Relaxed structures from a DFT study of SiHCl3 adsorbed on Si-terminated HfSi(210) (axes b < c < a)

They can include metastable forms and reference structures, such as a clean host or a free molecule. Learned potentials proposed many of the starting structures, and made any amorphous part.

A slab (Cl3HHf24Si25), relaxed in rev-vdW-DF2 with the first 20 atoms held:
53
Lattice="11.48 0 0 -4.7718 9.3161 0 0 0 22.5" pbc="T T F"
Si 0.788 1.233 6
Si 4.815 4.577 6
Si -1.598 5.891 6
Si 2.429 9.235 6
Hf 9.566 1.217 6.156
Hf 3.223 2.393 6.156
Hf 7.18 5.875 6.156
Hf 0.837 7.051 6.156
Hf 6.514 2.595 6.669
Hf 0.172 3.771 6.669
Hf 4.129 7.253 6.669
Hf -2.214 8.428 6.669
Si 4.923 0.411 6.825
Si 8.95 3.754 6.825
Si 2.537 5.069 6.825
Si 6.564 8.412 6.825
Si 2.329 3.303 8.543
Si 7.395 4.618 8.543
Si -0.057 7.961 8.543
Si 5.009 9.276 8.543
Hf 0.741 1.106 8.748
Hf 2.301 9.272 8.748
Hf 4.69 4.617 8.755
Hf -1.647 5.773 8.764
Hf 4.034 1.333 9.236
Hf 9.183 2.483 9.236
Hf 1.64 6.002 9.235
Hf 6.791 7.142 9.233
Si 0.081 3.761 9.335
Si 4.061 7.188 9.348
Si 6.454 2.522 9.366
Si -2.314 8.43 9.416
Hf 2.245 3.384 11.164
Hf 7.391 4.531 11.175
Hf -0.149 7.971 11.247
Hf 4.989 9.182 11.176
Si -0.14 2.087 11.279
Si 4.982 3.367 11.327
Si 2.564 7.991 11.338
Si -2.542 6.738 11.351
Hf -0.789 4.746 11.607
Hf 4.334 5.905 11.613
Hf 6.798 1.266 11.691
Hf 1.509 0.075 11.904
Si 3.936 1.267 11.968
Si 9.096 2.551 12.043
Si 1.609 5.844 12.034
Si 6.632 7.136 12.021
Si 4.545 0.744 14.109
Cl -0.194 7.96 14.219
Cl 1.377 0.29 14.29
Cl 6.652 1.213 14.357
H 3.982 1.293 15.373

A slab (Cl3HHf24Si25), relaxed in rev-vdW-DF2 with the first 20 atoms held:
53
Lattice="11.48 0 0 -4.7718 9.3161 0 0 0 22.5" pbc="T T F"
Si 0.788 1.233 6
Si 4.815 4.577 6
Si -1.598 5.891 6
Si 2.429 9.235 6
Hf 9.566 1.217 6.156
Hf 3.223 2.393 6.156
Hf 7.18 5.875 6.156
Hf 0.837 7.051 6.156
Hf 6.514 2.595 6.669
Hf 0.172 3.771 6.669
Hf 4.129 7.253 6.669
Hf -2.214 8.428 6.669
Si 4.923 0.411 6.825
Si 8.95 3.754 6.825
Si 2.537 5.069 6.825
Si 6.564 8.412 6.825
Si 2.329 3.303 8.543
Si 7.395 4.618 8.543
Si -0.057 7.961 8.543
Si 5.009 9.276 8.543
Hf 2.304 9.265 8.744
Hf 0.753 1.11 8.758
Hf 4.682 4.603 8.757
Hf -1.649 5.773 8.777
Hf 4.027 1.338 9.244
Hf 9.174 2.49 9.219
Hf 1.636 6.01 9.219
Hf 6.804 7.14 9.247
Si 6.452 2.514 9.348
Si 4.072 7.17 9.348
Si 0.075 3.779 9.391
Si -2.306 8.425 9.411
Si -0.188 2.062 11.2
Hf 2.256 3.308 11.218
Hf 7.409 4.516 11.188
Hf -0.125 7.995 11.185
Hf 5.004 9.167 11.179
Si 5.002 3.296 11.324
Si 2.596 7.983 11.323
Si -2.496 6.721 11.396
Hf 6.774 1.225 11.612
Hf 4.372 5.888 11.624
Hf 1.587 0.145 11.811
Hf -0.756 4.7 11.801
Si 4.087 1.167 12.034
Si 9.055 2.495 12.024
Si 1.606 5.925 11.979
Si 6.67 7.152 12.037
H 2.54 3.938 13.042
Si 1.777 2.577 13.679
Cl 0.978 0.474 14.296
Cl -0.024 3.755 14.32
Cl 2.978 2.732 15.376

A slab (Cl3HHf24Si25), relaxed in rev-vdW-DF2 with the first 20 atoms held:
53
Lattice="11.48 0 0 -4.7718 9.3161 0 0 0 22.5" pbc="T T F"
Si 0.788 1.233 6
Si 4.815 4.577 6
Si -1.598 5.891 6
Si 2.429 9.235 6
Hf 9.566 1.217 6.156
Hf 3.223 2.393 6.156
Hf 7.18 5.875 6.156
Hf 0.837 7.051 6.156
Hf 6.514 2.595 6.669
Hf 0.172 3.771 6.669
Hf 4.129 7.253 6.669
Hf -2.214 8.428 6.669
Si 4.923 0.411 6.825
Si 8.95 3.754 6.825
Si 2.537 5.069 6.825
Si 6.564 8.412 6.825
Si 2.329 3.303 8.543
Si 7.395 4.618 8.543
Si -0.057 7.961 8.543
Si 5.009 9.276 8.543
Hf 0.734 1.114 8.746
Hf 4.694 4.629 8.743
Hf -1.649 5.764 8.758
Hf 2.306 9.267 8.76
Hf 4.025 1.334 9.206
Hf 1.648 6.005 9.25
Hf 6.783 7.147 9.241
Hf 9.184 2.48 9.264
Si 0.075 3.766 9.348
Si -2.321 8.42 9.336
Si 6.454 2.506 9.386
Si 4.07 7.184 9.411
Si 4.897 3.317 11.198
Hf 2.226 3.363 11.171
Hf 7.386 4.507 11.24
Hf -0.144 8.027 11.173
Hf 4.97 9.226 11.193
Si -0.116 2.089 11.321
Si -2.527 6.77 11.298
Si 2.563 8 11.374
Hf 1.588 0.09 11.617
Hf -0.792 4.762 11.628
Hf 6.746 1.296 11.778
Hf 4.359 5.869 11.793
Si 3.94 1.234 11.987
Si 6.65 7.28 11.992
Si 9.141 2.522 12.067
Si 1.591 5.878 12.08
H 7.421 5.179 13.059
Si 6.903 3.735 13.697
Cl 6.346 1.574 14.34
Cl 4.962 4.732 14.253
Cl 8.049 4.06 15.407
